Relaxed structures: Pnma LaGaO3(001) on R3c BiAlO3(11-20)

1 cell of LaGaO3(001) on 1 of BiAlO3(11-20), with [100] along [1-10-1]; the film is strained by −1.6% and −2.6% in the plane and +1.7% along its normal. The learned potential PET-MAD placed the film on the substrate, for up to three pairs of terminations. DFT then relaxed up to 6 Å on each side of the interface, with the rest of the substrate held and the rest of the film rigid, and the same atoms of each slab alone.

The interface (14 Al, 14 Bi, 14 Ga, 14 La and 84 O atoms), relaxed in r2SCAN+rVV10:
140
Lattice="5.3878 0 0 0.0728 7.5934 0 0 0 51.2" pbc="T T F"
O 4.176 2.322 6.668
O 4.414 5.783 6.832
Bi 5.238 3.905 7.565
Bi 5.234 0.099 7.743
O 3.051 0.223 7.731
Al 3.12 2.039 8.131
Al 3.126 5.962 8.17
O 3.176 4.07 8.276
O 4.565 1.868 9.21
O 1.669 6.189 9.188
O 1.837 2.037 9.385
O 4.433 6.305 9.395
O 0.485 4.061 10.397
Al 0.309 2.127 10.606
Al 0.368 5.93 10.611
Bi 2.72 0.138 10.699
Bi 2.724 3.9 10.695
O 0.496 0.266 10.943
O 1.932 5.84 11.818
O 4.388 2.368 11.93
O 1.702 2.361 12.015
O 4.619 5.865 12.125
O 3.153 0.262 13.1
Bi 0.063 0.044 13.313
Al 3.023 2.116 13.313
Bi 0.099 3.841 13.313
Al 3.06 5.913 13.313
O 3.189 4.058 13.527
O 4.582 2.068 14.502
O 1.712 6.168 14.587
O 4.406 6.168 14.716
O 1.888 2.068 14.8
O 0.495 4.058 15.775
Bi 2.757 0.044 15.989
Al 0.329 2.116 15.989
Bi 2.793 3.841 15.989
Al 0.366 5.913 15.989
O 0.459 0.262 16.203
O 1.925 5.865 17.178
O 4.37 2.372 17.262
O 1.676 2.372 17.392
O 4.619 5.865 17.476
O 3.153 0.262 18.451
Bi 0.063 0.044 18.665
Al 3.023 2.116 18.665
Bi 0.099 3.841 18.665
Al 3.06 5.913 18.665
O 3.189 4.058 18.879
O 4.587 2.07 19.864
O 1.716 6.173 19.941
O 1.891 2.063 20.15
O 4.418 6.17 20.071
O 0.515 4.059 21.112
Bi 2.754 0.061 21.339
Bi 2.797 3.846 21.335
Al 0.376 5.912 21.343
Al 0.338 2.128 21.351
O 0.472 0.265 21.571
O 1.943 5.835 22.532
O 1.716 2.394 22.725
O 4.408 2.376 22.653
O 4.651 5.833 22.848
O 3.143 0.258 23.739
Bi 0.065 0.093 24.019
Al 3.011 2.126 24.025
Bi 0.108 3.909 24.018
Al 3.051 5.94 24.026
O 3.249 4.068 24.297
O 4.477 1.906 25.257
O 1.774 6.135 25.367
O 4.378 6.272 25.402
O 1.879 2.032 25.502
O 0.241 4.055 26.39
Ga 0.344 2.151 26.744
La 2.99 0.271 26.763
La 2.987 4.052 26.776
Ga 0.366 5.946 26.752
O 0.377 0.259 27.12
O 4.278 2.373 28.073
O 4.36 5.718 28.132
O 1.58 2.465 28.243
O 1.657 5.646 28.194
O 2.91 0.257 29.171
La 0.27 4.057 29.543
La 0.333 0.257 29.56
Ga 2.998 2.154 29.557
Ga 3.045 5.955 29.559
O 3.064 4.053 29.943
O 4.421 1.872 30.866
O 4.46 6.248 30.877
O 1.724 1.889 31.041
O 1.763 6.214 31.034
O 0.348 4.054 31.959
La 3.05 0.259 32.347
Ga 0.296 2.156 32.352
La 2.93 4.052 32.355
Ga 0.332 5.951 32.351
O 0.242 0.257 32.743
O 4.227 2.419 33.639
O 4.242 5.687 33.623
O 1.532 2.416 33.864
O 1.549 5.689 33.882
O 2.938 0.257 34.76
La 0.236 4.052 35.148
La 0.356 0.259 35.156
Ga 2.989 2.155 35.151
Ga 3.027 5.953 35.153
O 3.041 4.054 35.544
O 4.446 1.894 36.44
O 4.503 6.216 36.423
O 1.753 1.893 36.667
O 1.808 6.217 36.681
O 0.348 4.054 37.561
La 3.05 0.259 37.949
Ga 0.296 2.156 37.954
La 2.93 4.052 37.957
Ga 0.332 5.951 37.953
O 0.242 0.257 38.345
O 4.227 2.419 39.241
O 4.242 5.687 39.225
O 1.538 2.452 39.458
O 1.551 5.653 39.476
O 2.865 0.257 40.385
La 0.364 0.258 40.74
Ga 2.969 2.162 40.753
La 0.268 4.05 40.808
Ga 3.005 5.944 40.752
O 3.096 4.054 41.143
O 4.455 1.881 41.948
O 4.508 6.223 41.934
O 1.68 1.998 42.287
O 1.732 6.121 42.302
Ga 0.101 2.086 43.534
O 0.451 4.054 43.491
Ga 0.144 6.027 43.529
La 2.963 0.267 43.632
La 2.981 4.066 43.569
O 0.541 0.26 44.023
O 3.898 2.213 44.565
O 3.941 5.915 44.559

The strained slab of Pnma LaGaO3(001) alone (14 Ga, 14 La and 42 O atoms), relaxed in r2SCAN+rVV10:
70
Lattice="5.3878 0 0 0.0728 7.5934 0 0 0 32" pbc="T T F"
O 2.091 2.095 6.599
O 2.12 5.985 6.609
O 0.078 4.047 7.156
La 3.038 4.039 7.515
La 3.034 0.241 7.564
Ga 0.509 2.217 7.626
Ga 0.537 5.876 7.633
O 0.176 0.253 7.674
O 4.333 5.794 8.833
O 4.318 2.298 8.854
O 1.544 2.436 9.208
O 1.556 5.679 9.229
O 2.89 0.254 10.003
La 0.341 0.261 10.339
Ga 3.025 2.144 10.398
La 0.249 4.05 10.42
Ga 3.061 5.96 10.4
O 3.142 4.053 10.757
O 4.461 1.856 11.682
O 4.526 6.253 11.659
O 1.771 1.906 11.917
O 1.836 6.197 11.943
O 0.365 4.053 12.804
La 3.066 0.258 13.193
Ga 0.312 2.155 13.198
La 2.946 4.051 13.201
Ga 0.348 5.95 13.196
O 0.258 0.256 13.589
O 4.244 2.418 14.485
O 4.259 5.686 14.468
O 1.549 2.415 14.71
O 1.566 5.688 14.727
O 2.954 0.256 15.605
La 0.373 0.258 16.002
Ga 3.006 2.154 15.997
La 0.253 4.051 15.994
Ga 3.043 5.952 15.999
O 3.058 4.054 16.39
O 4.463 1.893 17.286
O 4.52 6.215 17.269
O 1.769 1.892 17.512
O 1.825 6.216 17.527
O 0.365 4.053 18.407
La 3.066 0.258 18.795
Ga 0.312 2.155 18.8
La 2.946 4.051 18.803
Ga 0.348 5.95 18.799
O 0.258 0.256 19.191
O 4.244 2.418 20.087
O 4.259 5.686 20.071
O 1.555 2.451 20.304
O 1.568 5.652 20.322
O 2.881 0.256 21.231
La 0.381 0.257 21.586
Ga 2.986 2.161 21.599
Ga 3.022 5.944 21.598
La 0.285 4.049 21.654
O 3.113 4.054 21.989
O 4.472 1.88 22.794
O 4.525 6.222 22.78
O 1.697 1.997 23.133
O 1.749 6.12 23.148
O 0.468 4.054 24.337
Ga 0.118 2.085 24.38
La 2.997 4.065 24.414
Ga 0.16 6.026 24.375
La 2.979 0.266 24.478
O 0.558 0.259 24.869
O 3.915 2.212 25.411
O 3.958 5.914 25.405

The interface (14 Al, 14 Bi, 14 Ga, 14 La and 84 O atoms), relaxed in r2SCAN+rVV10:
140
Lattice="5.3878 0 0 0.0728 7.5934 0 0 0 51.2" pbc="T T F"
O 2.088 2.393 6.662
O 1.519 5.845 6.843
O 3.318 0.109 7.517
Bi 0.89 3.89 7.452
Bi 0.171 0.002 7.9
Al 3.016 1.836 8.048
Al 2.897 6.042 8.098
O 2.832 4.226 8.364
O 4.528 1.928 9.042
O 4.516 6.167 9.165
O 1.822 1.906 9.416
O 1.698 6.447 9.371
O 0.555 4.067 10.36
Al 0.255 2.152 10.532
Al 0.34 5.932 10.616
Bi 2.764 3.925 10.664
Bi 2.682 0.223 10.801
O 0.401 0.295 10.967
O 4.4 2.397 11.908
O 1.914 5.855 11.855
O 1.726 2.326 12.007
O 4.619 5.865 12.134
O 3.153 0.262 13.109
Bi 0.063 0.044 13.323
Al 3.023 2.116 13.323
Bi 0.099 3.841 13.323
Al 3.06 5.913 13.323
O 3.189 4.058 13.537
O 4.582 2.068 14.511
O 1.712 6.168 14.596
O 4.406 6.168 14.725
O 1.888 2.068 14.81
O 0.495 4.058 15.785
Bi 2.757 0.044 15.998
Al 0.329 2.116 15.998
Bi 2.793 3.841 15.998
Al 0.366 5.913 15.998
O 0.459 0.262 16.212
O 1.925 5.865 17.187
O 4.37 2.372 17.271
O 1.676 2.372 17.401
O 4.619 5.865 17.485
O 3.153 0.262 18.46
Bi 0.063 0.044 18.674
Al 3.023 2.116 18.674
Bi 0.099 3.841 18.674
Al 3.06 5.913 18.674
O 3.189 4.058 18.888
O 4.579 2.07 19.883
O 1.712 6.176 19.943
O 1.879 2.062 20.146
O 4.417 6.17 20.086
O 0.517 4.061 21.124
Bi 2.751 0.074 21.344
Bi 2.795 3.852 21.338
Al 0.342 2.126 21.363
Al 0.381 5.917 21.353
O 0.478 0.261 21.59
O 1.961 5.822 22.519
O 1.737 2.395 22.71
O 4.436 2.361 22.695
O 4.669 5.832 22.876
O 3.127 0.253 23.737
Bi 0.051 0.108 24.047
Al 3.003 2.125 24.032
Bi 0.116 3.927 24.019
Al 3.042 5.942 24.03
O 3.251 4.068 24.3
O 4.403 1.884 25.329
O 1.718 6.138 25.323
O 4.332 6.277 25.441
O 1.815 2.029 25.459
O 0.194 4.056 26.392
La 2.941 0.274 26.768
Ga 0.332 2.152 26.751
La 3.018 4.037 26.775
Ga 0.357 5.944 26.758
O 0.372 0.257 27.133
O 1.725 5.634 28.108
O 4.347 2.375 28.176
O 1.646 2.481 28.162
O 4.428 5.722 28.227
O 2.937 0.257 29.174
La 0.322 4.056 29.548
La 0.215 0.257 29.57
Ga 2.965 2.154 29.568
Ga 3.012 5.952 29.562
O 3.032 4.053 29.955
O 1.548 1.881 30.889
O 1.587 6.211 30.877
O 4.246 1.867 31.035
O 4.286 6.241 31.04
O 0.265 4.053 31.966
La 2.879 0.255 32.354
Ga 0.282 2.155 32.358
La 3.072 4.054 32.362
Ga 0.318 5.951 32.359
O 0.299 0.256 32.75
O 1.76 2.42 33.63
O 1.774 5.688 33.646
O 4.453 2.417 33.889
O 4.469 5.69 33.871
O 2.991 0.257 34.767
La 0.185 0.254 35.164
Ga 2.975 2.154 35.16
La 0.378 4.054 35.155
Ga 3.012 5.951 35.159
O 2.961 4.052 35.551
O 1.499 1.89 36.431
O 1.555 6.213 36.447
O 4.194 1.89 36.688
O 4.249 6.213 36.674
O 0.265 4.053 37.568
La 2.879 0.255 37.957
Ga 0.282 2.155 37.96
La 3.072 4.054 37.964
Ga 0.318 5.951 37.962
O 0.299 0.256 38.353
O 1.76 2.42 39.232
O 1.774 5.688 39.248
O 4.451 2.453 39.483
O 4.463 5.655 39.465
O 3.064 0.257 40.392
La 0.177 0.255 40.747
Ga 2.996 2.162 40.759
La 0.346 4.057 40.816
Ga 3.032 5.944 40.76
O 2.905 4.052 41.151
O 1.493 1.884 41.941
O 1.547 6.225 41.955
O 4.269 1.986 42.309
O 4.322 6.109 42.294
Ga 0.47 2.079 43.536
O 0.162 4.052 43.498
Ga 0.513 6.021 43.542
La 2.966 0.246 43.64
La 3.021 4.041 43.576
O 5.387 0.253 44.031
O 2.06 2.192 44.566
O 2.104 5.894 44.573

The interface (14 Al, 14 Bi, 14 Ga, 14 La and 84 O atoms), relaxed in r2SCAN+rVV10:
140
Lattice="5.3878 0 0 0.0728 7.5934 0 0 0 51.2" pbc="T T F"
O 4.513 5.861 6.747
O 1.227 2.212 6.903
Bi 5.332 0.047 7.649
O 3.182 0.384 7.619
Al 2.711 2.104 7.941
Bi 0.197 3.829 7.867
O 3.005 3.985 7.962
Al 3.206 5.832 7.988
O 4.566 2.132 8.982
O 1.723 6.189 9.028
O 4.385 6.183 9.346
O 1.884 2.035 9.528
O 0.515 4.073 10.295
Bi 2.764 0.033 10.541
Al 0.294 2.102 10.532
Al 0.363 5.932 10.544
Bi 2.787 3.825 10.613
O 0.445 0.254 10.791
O 1.926 5.852 11.722
O 4.35 2.374 11.811
O 1.647 2.416 12.009
O 4.619 5.865 12.048
O 3.153 0.262 13.023
Bi 0.063 0.044 13.236
Al 3.023 2.116 13.236
Bi 0.099 3.841 13.236
Al 3.06 5.913 13.236
O 3.189 4.058 13.45
O 4.582 2.068 14.425
O 1.712 6.168 14.51
O 4.406 6.168 14.639
O 1.888 2.068 14.723
O 0.495 4.058 15.698
Bi 2.757 0.044 15.912
Al 0.329 2.116 15.912
Bi 2.793 3.841 15.912
Al 0.366 5.913 15.912
O 0.459 0.262 16.126
O 1.925 5.865 17.101
O 4.37 2.372 17.185
O 1.676 2.372 17.315
O 4.619 5.865 17.399
O 3.153 0.262 18.374
Bi 0.063 0.044 18.588
Al 3.023 2.116 18.588
Bi 0.099 3.841 18.588
Al 3.06 5.913 18.588
O 3.189 4.058 18.802
O 4.582 2.07 19.792
O 1.711 6.177 19.857
O 4.416 6.171 20
O 1.884 2.064 20.065
O 0.515 4.062 21.037
Bi 2.754 0.068 21.259
Al 0.34 2.127 21.276
Bi 2.798 3.846 21.255
Al 0.381 5.915 21.266
O 0.475 0.264 21.504
O 1.96 5.829 22.433
O 1.725 2.396 22.634
O 4.418 2.369 22.59
O 4.669 5.837 22.791
O 3.132 0.255 23.656
Al 3.007 2.123 23.944
Bi 0.114 3.906 23.942
Al 3.045 5.942 23.944
Bi 0.066 0.087 23.955
O 3.246 4.072 24.213
O 4.434 1.909 25.22
O 1.719 6.149 25.232
O 1.842 2.032 25.39
O 4.334 6.272 25.359
O 0.214 4.059 26.312
La 2.956 0.276 26.683
Ga 0.344 2.154 26.666
La 3.026 4.039 26.689
Ga 0.366 5.947 26.673
O 0.37 0.26 27.045
O 1.743 5.645 28.017
O 4.344 2.381 28.077
O 1.644 2.48 28.09
O 4.446 5.724 28.148
O 2.953 0.26 29.088
La 0.23 0.262 29.485
Ga 2.976 2.157 29.482
La 0.333 4.06 29.463
Ga 3.025 5.956 29.476
O 3.042 4.056 29.869
O 1.569 1.882 30.811
O 1.599 6.214 30.789
O 4.267 1.873 30.943
O 4.297 6.244 30.957
O 0.28 4.057 31.881
La 2.894 0.258 32.269
Ga 0.297 2.159 32.273
La 3.087 4.058 32.277
Ga 0.333 5.954 32.274
O 0.314 0.26 32.665
O 1.774 2.424 33.545
O 1.789 5.691 33.561
O 4.467 2.421 33.804
O 4.484 5.694 33.786
O 3.006 0.26 34.682
La 0.2 0.258 35.079
Ga 2.99 2.158 35.075
La 0.392 4.058 35.071
Ga 3.027 5.955 35.074
O 2.975 4.056 35.466
O 1.513 1.894 36.346
O 1.57 6.216 36.363
O 4.208 1.893 36.604
O 4.264 6.217 36.589
O 0.28 4.057 37.483
La 2.894 0.258 37.872
Ga 0.297 2.159 37.875
La 3.087 4.058 37.88
Ga 0.333 5.954 37.877
O 0.314 0.26 38.268
O 1.774 2.424 39.147
O 1.789 5.691 39.163
O 4.465 2.457 39.398
O 4.478 5.659 39.38
O 3.079 0.26 40.307
La 0.192 0.259 40.662
Ga 3.011 2.166 40.674
La 0.36 4.061 40.731
Ga 3.047 5.948 40.675
O 2.92 4.056 41.066
O 1.508 1.887 41.856
O 1.561 6.229 41.87
O 4.284 1.989 42.224
O 4.336 6.113 42.209
O 0.177 4.056 43.413
Ga 0.485 2.083 43.451
La 3.036 4.045 43.491
Ga 0.527 6.025 43.457
La 2.981 0.25 43.555
O 0.014 0.257 43.946
O 2.075 2.195 44.482
O 2.118 5.897 44.488
